Relaxed structures from a DFT study of Th at the Σ5 (210)[001] symmetric tilt grain boundary in fcc Ir

They can include metastable forms and reference structures, such as a clean host or a free molecule. Learned potentials proposed many of the starting structures, and made any amorphous part.

A slab (Ir149Th), relaxed in r2SCAN with the first 25 atoms held:
150
Lattice="9.6125 4.2988 0 0 8.5976 0 0 0 38" pbc="T T F"
Ir 3.841 2.992 17.566
Ir 1.919 7.29 17.566
Ir 5.764 7.291 17.566
Ir 9.609 7.291 17.566
Ir 7.686 11.589 17.566
Ir 1.919 4.738 18.228
Ir 5.764 4.738 18.228
Ir 9.609 4.738 18.228
Ir 3.841 9.037 18.228
Ir 7.686 9.037 18.228
Ir 1.919 2.225 19.44
Ir 3.841 6.523 19.44
Ir 7.686 6.523 19.44
Ir 5.764 10.822 19.44
Ir 9.609 10.822 19.44
Ir 1.919 4.814 20.633
Ir 5.764 4.814 20.633
Ir 9.609 4.814 20.633
Ir 3.841 9.113 20.633
Ir 7.686 9.113 20.633
Ir 3.841 3.043 21.301
Ir 1.919 7.341 21.301
Ir 5.764 7.341 21.301
Ir 9.609 7.341 21.301
Ir 7.686 11.64 21.301
Th 3.846 2.145 5.967
Ir 0.017 2.101 6.495
Ir 1.896 6.405 6.5
Ir 5.797 6.404 6.5
Ir 7.676 10.698 6.496
Ir 1.877 3.842 7.22
Ir 5.814 3.841 7.221
Ir 7.691 8.126 7.237
Ir 9.611 12.425 7.237
Ir 3.846 8.05 7.28
Ir 3.847 5.445 7.94
Ir 1.964 1.221 7.957
Ir 7.723 5.557 8.024
Ir 5.728 9.818 7.958
Ir 9.58 9.856 8.025
Ir 3.845 2.98 8.864
Ir 1.902 7.302 8.932
Ir 5.789 7.302 8.932
Ir 9.608 7.288 8.926
Ir 7.695 11.587 8.926
Ir 1.927 4.708 9.798
Ir 5.762 4.708 9.799
Ir 9.595 4.711 9.824
Ir 3.845 9.029 9.773
Ir 7.707 9.009 9.825
Ir 1.932 2.121 10.597
Ir 3.844 6.415 10.59
Ir 7.691 6.417 10.632
Ir 5.757 10.719 10.598
Ir 9.61 10.717 10.632
Ir 0.005 3.838 11.484
Ir 7.683 3.838 11.484
Ir 3.844 3.855 11.514
Ir 1.926 8.144 11.489
Ir 5.762 8.143 11.488
Ir 0.001 1.258 12.376
Ir 1.917 5.559 12.368
Ir 5.769 5.559 12.368
Ir 3.843 9.862 12.368
Ir 7.685 9.856 12.375
Ir 1.915 2.971 13.168
Ir 5.772 2.97 13.167
Ir 3.843 7.272 13.165
Ir 7.689 7.271 13.178
Ir 9.611 11.57 13.178
Ir -0.001 4.696 14.086
Ir 3.843 4.691 14.07
Ir 7.686 4.696 14.086
Ir 1.92 8.998 14.084
Ir 5.766 8.997 14.083
Ir 3.843 2.114 14.948
Ir 1.92 6.416 14.939
Ir 5.765 6.416 14.94
Ir 9.608 6.415 14.943
Ir 7.69 10.713 14.943
Ir 1.921 3.818 15.751
Ir 5.764 3.818 15.751
Ir 3.843 8.114 15.751
Ir 7.688 8.117 15.754
Ir 9.61 12.415 15.754
Ir 3.841 5.565 16.644
Ir 1.918 1.271 16.657
Ir 7.686 5.569 16.657
Ir 5.764 9.869 16.657
Ir 9.609 9.868 16.657
Ir 1.919 1.322 22.217
Ir 3.841 5.621 22.216
Ir 7.686 5.621 22.217
Ir 5.763 9.92 22.217
Ir 9.608 9.92 22.217
Ir 1.919 3.884 23.098
Ir 5.765 3.884 23.098
Ir 3.842 8.182 23.098
Ir 7.687 8.183 23.097
Ir 9.61 12.482 23.098
Ir 3.841 2.181 23.914
Ir 1.919 6.48 23.914
Ir 5.764 6.48 23.914
Ir 9.608 6.48 23.914
Ir 7.686 10.778 23.914
Ir 3.842 4.751 24.798
Ir 7.687 4.751 24.798
Ir 1.92 9.05 24.798
Ir 5.765 9.05 24.798
Ir 9.61 9.05 24.798
Ir 1.919 3.036 25.672
Ir 5.764 3.036 25.672
Ir 3.841 7.335 25.672
Ir 7.686 7.335 25.672
Ir 9.609 11.634 25.672
Ir 1.92 5.628 26.498
Ir 5.765 5.628 26.498
Ir 9.61 5.628 26.498
Ir 3.842 9.927 26.498
Ir 7.687 9.927 26.498
Ir 3.842 3.905 27.381
Ir 7.687 3.905 27.381
Ir 1.92 8.203 27.381
Ir 5.764 8.204 27.381
Ir 9.609 8.204 27.381
Ir 1.921 2.205 28.215
Ir 3.843 6.504 28.215
Ir 7.688 6.504 28.215
Ir 5.766 10.803 28.215
Ir 9.611 10.803 28.215
Ir 1.919 4.788 29.068
Ir 5.764 4.788 29.068
Ir 9.609 4.788 29.068
Ir 3.842 9.087 29.068
Ir 7.687 9.087 29.068
Ir -0.001 3.006 30.011
Ir 3.844 3.006 30.011
Ir 1.922 7.305 30.011
Ir 5.767 7.305 30.011
Ir 7.689 11.604 30.011
Ir 1.921 1.304 30.763
Ir 3.843 5.603 30.763
Ir 7.688 5.603 30.763
Ir 5.766 9.902 30.763
Ir 9.611 9.902 30.763
Ir 1.922 3.888 31.499
Ir 5.767 3.888 31.499
Ir 0 8.187 31.499
Ir 3.845 8.187 31.499
Ir 7.69 8.187 31.499

A slab (Ir149Th), relaxed in r2SCAN with the first 25 atoms held:
150
Lattice="9.6125 4.2988 0 0 8.5976 0 0 0 38" pbc="T T F"
Ir 3.841 2.992 17.566
Ir 1.919 7.29 17.566
Ir 5.764 7.291 17.566
Ir 9.609 7.291 17.566
Ir 7.686 11.589 17.566
Ir 1.919 4.738 18.228
Ir 5.764 4.738 18.228
Ir 9.609 4.738 18.228
Ir 3.841 9.037 18.228
Ir 7.686 9.037 18.228
Ir 1.919 2.225 19.44
Ir 3.841 6.523 19.44
Ir 7.686 6.523 19.44
Ir 5.764 10.822 19.44
Ir 9.609 10.822 19.44
Ir 1.919 4.814 20.633
Ir 5.764 4.814 20.633
Ir 9.609 4.814 20.633
Ir 3.841 9.113 20.633
Ir 7.686 9.113 20.633
Ir 3.841 3.043 21.301
Ir 1.919 7.341 21.301
Ir 5.764 7.341 21.301
Ir 9.609 7.341 21.301
Ir 7.686 11.64 21.301
Ir 0.022 2.102 6.528
Ir 1.906 6.414 6.511
Ir 5.78 6.413 6.51
Ir 7.663 10.699 6.528
Ir 0.01 8.135 7.243
Ir 7.673 8.134 7.243
Ir 1.867 3.836 7.277
Ir 5.817 3.834 7.279
Ir 3.842 8.07 7.303
Ir 1.969 1.253 7.986
Ir 3.843 5.48 7.96
Ir 7.69 5.532 7.996
Ir 9.606 9.83 7.995
Ir 5.713 9.851 7.983
Ir 3.841 2.995 8.867
Ir 1.918 7.309 8.935
Ir 5.766 7.309 8.936
Ir 9.589 7.297 8.931
Ir 7.708 11.596 8.931
Ir 0.003 0.429 9.806
Ir 1.926 4.724 9.805
Ir 5.756 4.724 9.806
Ir 3.841 9.045 9.78
Ir 7.68 9.027 9.807
Ir 1.926 2.129 10.599
Ir 3.841 6.422 10.614
Ir 7.691 6.428 10.621
Ir 5.758 10.727 10.598
Ir 9.605 10.727 10.62
Ir 3.841 3.848 11.496
Ir 7.695 3.853 11.482
Ir 1.921 8.146 11.491
Ir 5.761 8.146 11.49
Ir 9.6 8.152 11.482
Ir 1.914 5.559 12.363
Ir 5.767 5.56 12.363
Ir 9.611 5.565 12.374
Ir 3.84 9.865 12.366
Ir 7.683 9.864 12.374
Ir 1.913 2.975 13.165
Ir 5.769 2.974 13.164
Ir 3.841 7.277 13.171
Ir 7.684 7.274 13.175
Ir 9.611 11.572 13.175
Ir 3.841 4.692 14.065
Ir 7.686 4.699 14.085
Ir 1.919 9 14.085
Ir 5.764 9.001 14.084
Ir 9.609 8.998 14.085
Ir 3.841 2.117 14.945
Ir 1.919 6.418 14.941
Ir 5.764 6.418 14.942
Ir 9.609 6.418 14.94
Ir 7.686 10.717 14.941
Ir 1.92 3.821 15.749
Ir 5.762 3.821 15.75
Ir 3.842 8.115 15.75
Ir 7.686 8.118 15.752
Ir 9.61 12.417 15.752
Ir 3.841 5.567 16.645
Ir 1.919 1.274 16.657
Ir 7.685 5.57 16.656
Ir 5.762 9.872 16.657
Ir 9.608 9.869 16.655
Ir 1.917 1.323 22.216
Ir 3.841 5.624 22.216
Ir 7.684 5.624 22.215
Ir 5.765 9.921 22.216
Ir 9.61 9.923 22.215
Ir 1.92 3.885 23.096
Ir 5.765 3.884 23.096
Ir 3.842 8.187 23.098
Ir 7.688 8.185 23.098
Ir 9.609 12.484 23.097
Ir 3.841 2.182 23.915
Ir 1.92 6.482 23.922
Ir 5.762 6.482 23.922
Ir 9.607 6.481 23.912
Ir 7.688 10.78 23.912
Ir 3.842 4.757 24.79
Ir 7.686 4.757 24.793
Ir 1.919 9.055 24.801
Ir 5.765 9.055 24.802
Ir 9.61 9.056 24.793
Ir 1.915 3.041 25.667
Ir 5.767 3.041 25.668
Ir 3.841 7.343 25.676
Ir 7.689 7.342 25.669
Ir 9.606 11.64 25.669
Ir 1.923 5.639 26.495
Ir 5.761 5.639 26.495
Ir 9.611 5.63 26.499
Ir 3.842 9.934 26.503
Ir 7.686 9.929 26.499
Ir 0.008 3.907 27.371
Ir 3.842 3.925 27.355
Ir 7.675 3.908 27.372
Ir 1.919 8.212 27.391
Ir 5.765 8.212 27.39
Ir 1.921 2.209 28.224
Ir -0.001 6.508 28.208
Ir 3.843 6.505 28.247
Ir 7.687 6.508 28.208
Ir 5.766 10.807 28.223
Ir 1.918 4.795 29.052
Ir 5.765 4.795 29.052
Ir 9.579 4.787 29.054
Ir 3.842 9.093 29.078
Ir 7.717 9.086 29.054
Ir 0.007 3.023 29.992
Ir 3.844 3.018 29.993
Ir 1.915 7.306 30.017
Ir 5.772 7.306 30.018
Ir 7.681 11.622 29.992
Ir 1.92 1.285 30.805
Ir 3.844 5.569 30.809
Ir 7.708 5.632 30.768
Ir 5.769 9.883 30.804
Ir 9.591 9.931 30.768
Ir 1.902 3.908 31.546
Ir 5.786 3.908 31.546
Ir 3.844 8.162 31.523
Ir 7.707 8.193 31.503
Ir 9.595 12.492 31.503
Th 3.843 2.278 32.807

A slab (Ir149Th), relaxed in r2SCAN with the first 25 atoms held:
150
Lattice="9.6125 4.2988 0 0 8.5976 0 0 0 38" pbc="T T F"
Ir 3.841 2.992 17.566
Ir 1.919 7.29 17.566
Ir 5.764 7.291 17.566
Ir 9.609 7.291 17.566
Ir 7.686 11.589 17.566
Ir 1.919 4.738 18.228
Ir 5.764 4.738 18.228
Ir 9.609 4.738 18.228
Ir 3.841 9.037 18.228
Ir 7.686 9.037 18.228
Ir 1.919 2.225 19.44
Ir 3.841 6.523 19.44
Ir 7.686 6.523 19.44
Ir 5.764 10.822 19.44
Ir 9.609 10.822 19.44
Ir 1.919 4.814 20.633
Ir 5.764 4.814 20.633
Ir 9.609 4.814 20.633
Ir 3.841 9.113 20.633
Ir 7.686 9.113 20.633
Ir 3.841 3.043 21.301
Ir 1.919 7.341 21.301
Ir 5.764 7.341 21.301
Ir 9.609 7.341 21.301
Ir 7.686 11.64 21.301
Ir -0.001 2.117 6.497
Ir 3.845 2.117 6.497
Ir 1.922 6.415 6.497
Ir 5.767 6.416 6.497
Ir 7.689 10.714 6.497
Ir 1.921 3.825 7.242
Ir 5.766 3.825 7.242
Ir 3.843 8.123 7.242
Ir 7.688 8.123 7.242
Ir 9.611 12.422 7.242
Ir 1.921 1.227 7.984
Ir 3.843 5.526 7.984
Ir 7.688 5.526 7.984
Ir 5.766 9.825 7.984
Ir 9.611 9.824 7.984
Ir 3.843 3.01 8.925
Ir 1.92 7.309 8.925
Ir 5.765 7.309 8.925
Ir 9.61 7.309 8.925
Ir 7.688 11.608 8.925
Ir 1.92 4.729 9.799
Ir 5.765 4.729 9.799
Ir 9.61 4.729 9.799
Ir 3.843 9.028 9.799
Ir 7.688 9.028 9.799
Ir 1.92 2.125 10.61
Ir 3.842 6.424 10.61
Ir 7.687 6.424 10.61
Ir 5.765 10.723 10.61
Ir 9.61 10.723 10.61
Ir 3.842 3.848 11.489
Ir 7.687 3.847 11.489
Ir 1.92 8.146 11.489
Ir 5.765 8.146 11.489
Ir 9.61 8.146 11.489
Ir 1.919 5.562 12.367
Ir 5.764 5.562 12.367
Ir 9.609 5.562 12.367
Ir 3.841 9.861 12.367
Ir 7.686 9.861 12.367
Ir 1.92 2.975 13.17
Ir 5.765 2.975 13.169
Ir 3.842 7.274 13.17
Ir 7.687 7.274 13.169
Ir 9.61 11.572 13.17
Ir 3.842 4.7 14.084
Ir 7.687 4.7 14.084
Ir 1.919 8.999 14.084
Ir 5.764 8.999 14.084
Ir 9.609 8.999 14.084
Ir 3.842 2.119 14.94
Ir 1.919 6.418 14.94
Ir 5.764 6.418 14.94
Ir 9.609 6.418 14.94
Ir 7.687 10.717 14.94
Ir 1.919 3.819 15.751
Ir 5.764 3.819 15.751
Ir 3.842 8.118 15.751
Ir 7.687 8.118 15.751
Ir 9.609 12.417 15.751
Ir 1.918 1.273 16.655
Ir 3.841 5.572 16.656
Ir 7.686 5.572 16.656
Ir 5.763 9.871 16.656
Ir 9.608 9.871 16.656
Ir 1.919 1.323 22.209
Ir 3.84 5.624 22.213
Ir 7.686 5.625 22.213
Ir 5.764 9.924 22.213
Ir 9.609 9.922 22.213
Ir 1.92 3.881 23.106
Ir 5.765 3.886 23.098
Ir 3.841 8.187 23.098
Ir 7.687 8.185 23.098
Ir 9.611 12.486 23.098
Ir 3.843 2.182 23.919
Ir 1.918 6.482 23.918
Ir 5.764 6.481 23.91
Ir 9.606 6.481 23.919
Ir 7.686 10.78 23.909
Ir 3.843 4.756 24.792
Ir 7.691 4.758 24.787
Ir 1.919 9.054 24.8
Ir 5.76 9.056 24.788
Ir 9.608 9.056 24.792
Ir 1.919 3.039 25.673
Ir 5.766 3.041 25.68
Ir 3.84 7.343 25.669
Ir 7.684 7.34 25.68
Ir 9.61 11.642 25.668
Ir 0.004 1.33 26.511
Ir 1.92 5.631 26.497
Ir 5.768 5.633 26.489
Ir 3.837 9.928 26.511
Ir 7.684 9.932 26.489
Ir 3.841 3.906 27.372
Ir 7.683 3.907 27.352
Ir 1.919 8.217 27.403
Ir 5.767 8.206 27.352
Ir 9.61 8.205 27.371
Ir 3.847 6.509 28.217
Ir 7.7 6.501 28.226
Ir 5.754 10.8 28.226
Ir 9.606 10.808 28.217
Ir 1.92 2.199 28.273
Ir 1.919 4.762 29.045
Ir 0.012 0.484 29.099
Ir 5.785 4.804 29.052
Ir 3.825 9.082 29.1
Ir 7.666 9.103 29.051
Ir 7.647 11.613 29.949
Ir 0.01 3.029 29.991
Ir 3.831 3.03 29.992
Ir 1.921 7.293 29.97
Ir 5.807 7.313 29.952
Ir 3.896 5.607 30.743
Ir 9.557 9.905 30.744
Ir 7.718 5.596 30.776
Ir 5.733 9.895 30.775
Ir 5.775 3.885 31.495
Ir 3.91 8.115 31.525
Ir 7.682 8.185 31.494
Ir 9.544 12.413 31.525
Th 1.92 1.435 31.648
Ir 1.922 4.173 31.589
